Relaxed structures: Pm-3m NdZn(110) on F-43m CdS(110)

4 cells of NdZn(110) on 3 of CdS(110), with [001] along [1-1-2]; the film is strained by −1.7% and −1.7% in the plane and +2.0% along its normal. The learned potential PET-MAD placed the film on the substrate, for up to three pairs of terminations. DFT then relaxed up to 6 Å on each side of the interface, with the rest of the substrate held and the rest of the film rigid, and the same atoms of each slab alone.

The interface (33 Cd, 20 Nd, 33 S and 20 Zn atoms), relaxed in r2SCAN+rVV10:
106
Lattice="4.1451 5.862 0 -8.2902 5.862 0 0 0 48" pbc="T T F"
S -2.065 1.59 6.885
S -6.21 7.452 6.885
S -2.065 7.452 6.885
Cd 0.007 0.443 7.534
Cd -4.138 6.305 7.534
Cd 0.007 6.305 7.534
Cd -2.067 2.965 8.982
Cd 2.078 2.965 8.982
Cd -2.067 8.827 8.982
S -4.14 4.418 9.151
S 0.005 4.418 9.151
S -4.14 10.28 9.151
S -2.069 1.511 11.122
S -6.214 7.373 11.122
S -2.069 7.373 11.122
Cd 0.003 0.048 11.216
Cd -4.142 5.91 11.216
Cd 0.003 5.91 11.216
Cd -2.072 2.931 13.227
Cd 2.072 2.931 13.227
S -4.145 4.396 13.227
S 0 4.397 13.227
Cd -2.072 8.793 13.227
S -4.145 10.258 13.227
Cd 0 0 15.299
S -2.073 1.466 15.299
Cd -4.145 5.862 15.299
Cd 0 5.862 15.299
S -6.218 7.327 15.299
S -2.073 7.328 15.299
Cd -2.072 2.931 17.372
Cd 2.072 2.931 17.372
S -4.145 4.396 17.372
S 0 4.397 17.372
Cd -2.072 8.793 17.372
S -4.145 10.258 17.372
Cd 0 0 19.444
S -2.073 1.466 19.444
Cd -4.145 5.862 19.444
Cd 0 5.862 19.444
S -6.218 7.327 19.444
S -2.073 7.328 19.444
Cd -2.072 2.931 21.517
Cd 2.072 2.931 21.517
S -4.145 4.396 21.517
S 0 4.397 21.517
Cd -2.072 8.793 21.517
S -4.145 10.258 21.517
S 2.076 7.256 23.497
Cd -4.187 5.878 23.564
Cd -0.011 5.855 23.611
S -6.246 7.329 23.584
S -2.095 7.305 23.557
Cd -4.14 11.661 23.668
Cd -2.143 2.96 25.478
Cd 2.093 3.014 25.574
S -0.062 4.328 25.623
S -4.205 4.461 25.65
Cd -2.056 8.791 25.559
S -4.134 10.347 25.903
S 1.608 7.146 27.282
S -1.941 7.227 27.69
S -6.374 7.518 27.756
Cd -4.578 5.571 27.958
Cd 0.021 4.82 28.128
Cd -3.591 9.062 28.341
Nd -0.438 0.4 28.643
Nd 0.238 8.438 29.304
Nd -2.231 5.903 30.215
Nd -6.098 8.681 30.301
Zn -0.914 3.158 30.428
Zn -5.247 5.397 30.529
Zn 0.868 5.558 30.592
Zn -3.056 9.548 30.777
Zn -6.974 6.352 32.333
Nd 2.427 7.046 32.58
Zn -2.303 4.249 32.724
Zn -0.631 6.53 32.725
Zn -4.445 10.149 32.815
Nd -3.86 7.125 32.901
Nd -1.12 9.542 32.916
Nd 0.753 3.693 33.046
Zn -0.492 2.534 35.485
Zn -4.638 5.465 35.485
Nd -1.529 5.465 35.485
Zn 1.58 5.465 35.485
Nd -5.674 8.396 35.485
Zn -2.565 8.396 35.485
Nd 0.544 8.396 35.485
Nd -3.601 11.327 35.485
Nd 0.547 3.99 38.077
Nd -3.598 6.921 38.077
Nd 2.619 6.921 38.077
Nd -1.526 9.852 38.077
Zn -2.56 3.997 38.533
Zn -6.705 6.928 38.533
Zn -0.487 6.928 38.533
Zn -4.632 9.859 38.533
Zn -0.467 2.519 40.64
Zn -4.613 5.45 40.64
Zn 1.605 5.45 40.64
Zn -2.54 8.381 40.64
Nd -1.507 5.451 41.089
Nd -5.652 8.382 41.089
Nd 0.566 8.382 41.089
Nd -3.579 11.313 41.089

The strained slab of Pm-3m NdZn(110) alone (20 Nd and 20 Zn atoms), relaxed in r2SCAN+rVV10:
40
Lattice="4.1451 5.862 0 -8.2902 5.862 0 0 0 25.6" pbc="T T F"
Nd -1.371 5.343 7.463
Nd -3.442 11.203 7.46
Zn -0.74 2.233 7.624
Zn -4.447 5.785 7.623
Zn 1.772 5.785 7.623
Zn -2.812 8.095 7.624
Nd -5.913 8.556 7.621
Nd 0.304 8.556 7.622
Zn -7.106 6.833 10.049
Zn -4.687 10.254 10.05
Zn -2.615 4.392 10.052
Zn -0.889 6.834 10.051
Nd 0.518 4.007 10.161
Nd -3.984 7.191 10.238
Nd 2.234 7.191 10.238
Nd -1.555 9.869 10.164
Zn -0.643 2.631 12.763
Zn -4.788 5.562 12.763
Nd -1.679 5.562 12.763
Zn 1.43 5.562 12.763
Nd -5.824 8.493 12.763
Zn -2.715 8.493 12.763
Nd 0.394 8.493 12.763
Nd -3.751 11.424 12.763
Nd 0.397 4.087 15.355
Nd -3.748 7.018 15.355
Nd 2.469 7.018 15.355
Nd -1.676 9.95 15.355
Zn -2.71 4.094 15.811
Zn -6.855 7.025 15.811
Zn -0.637 7.025 15.811
Zn -4.782 9.956 15.811
Zn -0.618 2.616 17.919
Zn -4.763 5.548 17.919
Zn 1.455 5.548 17.919
Zn -2.69 8.479 17.919
Nd -1.657 5.549 18.368
Nd -5.802 8.48 18.368
Nd 0.416 8.48 18.368
Nd -3.729 11.411 18.368
